Relaxed surfaces of Cs2SrCdI6 (P-3m1)

Miller indices refer to the conventional cell with roughly a = 8.4 Å, c = 7.4 Å. A slab's termination, or an adsorbate's site, needn't be the most stable one. Unless it was free, the lattice is the bulk crystal's, which may come from another functional.

A (10-10) slab (2 Cd, 4 Cs, 12 I and 2 Sr atoms), relaxed in r2SCAN+rVV10:
20
Lattice="7.4442 0 0 0 8.373 0 0 0 28.6102" pbc="T T F"
I 1.672 4.186 8.211
Cs 1.624 0 8.821
I 5.018 1.978 9.472
I 5.018 6.395 9.472
Sr 7.023 4.186 10.639
Cd 3.319 4.186 10.67
I 1.558 2.066 12.047
I 1.558 6.307 12.047
Cs 5.426 0 13.011
I 4.987 4.186 13.125
I 2.457 0 15.485
Cs 2.018 4.186 15.599
I 5.886 2.12 16.563
I 5.886 6.253 16.563
Cd 4.125 0 17.941
Sr 0.421 0 17.971
I 2.426 2.209 19.138
I 2.426 6.164 19.138
Cs 5.82 4.186 19.789
I 5.772 0 20.4

A (21-30) slab (4 Cd, 8 Cs, 24 I and 4 Sr atoms), relaxed in r2SCAN+rVV10:
40
Lattice="7.4442 0 0 0 22.1528 0 0 0 29.3068" pbc="T T F"
I 2.145 16.777 8.208
I 5.327 14.011 8.749
Cs 1.891 20.221 10.022
I 5.525 18.329 10.145
Sr 0.017 15.764 10.355
Cd 3.74 15.795 10.46
I 1.764 2.498 11.001
I 1.948 13.31 11.176
I 5.1 22.044 11.508
Cs 5.571 11.552 11.712
I 1.995 17.328 12.451
I 5.152 4.098 12.788
Cs 1.844 6.114 12.812
I 5.464 15.135 12.881
Cd 3.436 1.603 13.261
Sr 7.134 1.599 13.264
I 2.347 10.093 13.607
I 1.703 21.297 13.78
I 5.805 7.925 13.964
Cs 5.34 18.887 14.199
Cs 2.104 14.342 15.108
I 1.639 3.152 15.342
I 5.741 11.932 15.527
I 5.098 0.984 15.7
Sr 0.31 9.477 16.043
Cd 4.008 9.473 16.046
I 1.981 18.094 16.426
Cs 5.6 4.963 16.495
I 2.292 6.978 16.519
I 5.449 15.901 16.856
Cs 1.873 21.677 17.595
I 2.345 11.185 17.798
I 5.496 19.919 18.131
I 5.68 8.578 18.306
Cd 3.704 17.434 18.847
Sr 7.427 17.465 18.952
I 1.919 14.9 19.161
Cs 5.553 13.009 19.284
I 2.117 19.219 20.558
I 5.299 16.452 21.098

A (11-20) slab (3 Cd, 6 Cs, 18 I and 3 Sr atoms), relaxed in r2SCAN+rVV10:
30
Lattice="7.4442 0 0 0 14.5024 0 0 0 29.0649" pbc="T T F"
I 2.12 1.421 8.229
I 5.324 13.082 8.229
Sr 0 0 10.151
Cd 3.722 0 10.226
I 5.495 2.544 10.455
I 1.949 11.959 10.455
Cs 2.025 4.438 10.689
Cs 5.42 10.065 10.689
I 5.433 6.084 12.324
I 2.012 8.419 12.324
I 1.985 1.123 12.5
I 5.459 13.38 12.5
Cs 5.417 2.275 14.532
I 2.05 4.745 14.532
Sr 0 7.251 14.532
Cd 3.722 7.251 14.532
I 5.395 9.758 14.532
Cs 2.027 12.227 14.532
I 1.985 1.123 16.565
I 5.459 13.38 16.565
I 5.433 6.084 16.741
I 2.012 8.419 16.741
Cs 2.025 4.438 18.376
Cs 5.42 10.065 18.376
I 5.495 2.544 18.61
I 1.949 11.959 18.61
Cd 3.722 0 18.839
Sr 0 0 18.914
I 2.12 1.421 20.836
I 5.324 13.082 20.836

A (10-11) slab (3 Cd, 6 Cs, 18 I and 3 Sr atoms), relaxed in r2SCAN+rVV10 with the first 15 atoms held:
30
Lattice="8.373 0 0 4.1865 10.3921 0 0 0 31.9628" pbc="T T F"
I 6.217 5.913 13.384
I 10.529 5.913 13.384
Cd 8.373 7.999 13.679
I 6.217 10.085 13.973
I 10.529 10.085 13.973
I 4.186 3.459 15.904
Cs 8.373 3.437 15.984
Sr 4.186 0.273 16.276
Cs 4.186 7.501 16.568
I 8.373 7.479 16.648
I 2.031 0.853 18.579
I 6.342 0.853 18.579
Cd 4.186 2.939 18.873
I 2.031 5.025 19.167
I 6.342 5.025 19.167
I 0.503 0.094 7.796
I 6.314 4.218 8.721
Cd 8.573 2.527 8.873
I 2.301 4.463 8.899
I 8.365 8.635 10.716
Sr 8.362 5.425 10.952
Cs 4.16 8.508 11.011
I 8.413 2.275 11.815
Cs 4.22 2.423 11.767
Cs 8.411 8.458 20.643
I 4.459 8.707 21.32
Cs 8.43 2.435 21.499
Sr 3.922 5.625 21.665
I 4.271 2.392 21.868
I 9.519 5.764 23.21

A (02-21) slab (4 Cd, 8 Cs, 24 I and 4 Sr atoms), relaxed in r2SCAN+rVV10 with the first 11 atoms held:
40
Lattice="8.373 0 0 -4.1865 16.5603 0 0 0 29.5159" pbc="T T F"
Cd 0 10.039 13.313
I -2.156 15.748 14.709
I 2.156 15.748 14.709
I 0 7.421 14.807
Cs 4.186 7.489 14.76
Sr 0 13.385 14.943
Cs 0 2.721 15.126
I 4.186 2.79 15.079
I -2.156 11.022 15.176
I 2.156 11.022 15.176
Cd 4.186 0.171 16.573
I 2.119 2.268 8.119
I 6.254 2.267 8.12
Sr 4.188 16.344 8.349
I -0.001 6.051 8.475
Cs 0.003 10.914 8.629
I -2.057 14.077 8.712
I 2.049 14.086 8.71
Cs 4.187 5.462 8.956
Cd 0 3.277 9.914
Cs 4.187 0.306 11.094
I 0.001 0.619 11.443
I -2.163 9.086 11.388
I 2.165 9.084 11.389
Sr -0.001 6.678 11.636
I 2.094 4.254 11.89
I 6.279 4.253 11.891
I 0.001 12.668 11.881
Cs 4.184 13.026 11.942
I 2.044 5.925 17.728
I 6.332 5.923 17.73
Cs 4.187 14.309 17.714
Cs -0.002 9.436 18.103
I 0 13.944 18.09
I 2.032 1.11 18.381
I 6.341 1.111 18.381
Sr 4.186 3.498 18.383
I 4.189 9.707 19.053
Cd 4.188 6.988 19.328
I 4.185 5.095 21.333

A (11-21) slab (3 Cd, 6 Cs, 18 I and 3 Sr atoms), relaxed in r2SCAN+rVV10 with the first 13 atoms held:
30
Lattice="11.2037 0 0 1.8175 11.0553 0 0 0 27.4364" pbc="T T F"
I 7.031 4.337 11.839
I 2.291 9.825 11.948
I 4.772 0.786 12.052
Cs 11.263 6.392 12.072
Cd 4.291 3.643 12.885
Cs 8.522 0.894 13.698
I 3.809 6.5 13.718
I 8.107 8.516 13.822
I 1.55 2.949 13.931
Sr 6.764 5.743 14.709
I 11.977 8.536 15.488
I 5.42 2.969 15.597
I 9.719 4.986 15.701
I 2.945 0.064 8.225
I 1.84 7.826 8.156
Cs 6.193 1.852 8.756
I 10.084 1.777 9.365
Cd 11.995 9.974 9.434
I 9.309 9.42 10.039
I 3.189 4.38 10.194
Cs 5.31 7.948 10.282
Sr 1.831 1.514 10.798
Cs 5.144 10.529 15.432
Cd 9.198 7.81 16.682
Cs 2.122 4.973 17.083
I 8.861 10.757 17.316
I 6.427 7.281 17.549
I 1.024 1.167 18.027
Sr 11.778 10.085 18.241
I 10.693 7.263 19.245

A (11-22) slab (4 Cd, 8 Cs, 24 I and 4 Sr atoms), relaxed in r2SCAN+rVV10 with the first 16 atoms held:
40
Lattice="11.2037 0 0 0 14.5024 0 0 0 27.7476" pbc="T T F"
I 7.031 6.006 12.321
I 6.938 13.258 12.404
Sr 9.892 0 12.483
Cd 4.291 7.251 12.483
I 1.644 1.245 12.562
I 1.55 8.496 12.645
Cs 5.393 2.417 13.723
I 5.42 9.741 13.753
Cs 0.059 4.834 14.025
I 0.032 12.013 13.994
I 3.903 13.258 15.102
I 3.809 6.006 15.186
Cd 1.162 0 15.265
Sr 6.764 7.251 15.265
I 9.719 8.496 15.343
I 9.625 1.245 15.427
I 0.854 10.433 8.78
Cs 6.453 4.876 8.863
I 4.916 1.128 9.113
I 9.609 13.467 9.266
I 10.009 6.332 9.39
Sr 1.712 7.542 9.595
I 4.875 8.515 9.745
Cd 7.348 0.363 9.992
I 3.127 4.901 11.039
Cs 8.919 9.669 11.113
I 8.582 2.669 11.228
Cs 3.171 12.05 11.339
Cs 2.281 9.704 16.409
I 8.074 4.582 16.52
Cs 7.737 12.085 16.634
I 2.325 2.35 16.709
Cd 9.308 6.889 17.756
I 0.577 13.238 18.002
Sr 3.74 14.212 18.152
I 6.647 0.919 18.358
I 7.048 8.287 18.481
I 0.536 6.123 18.635
Cs 10.203 2.376 18.885
I 4.598 11.321 18.967
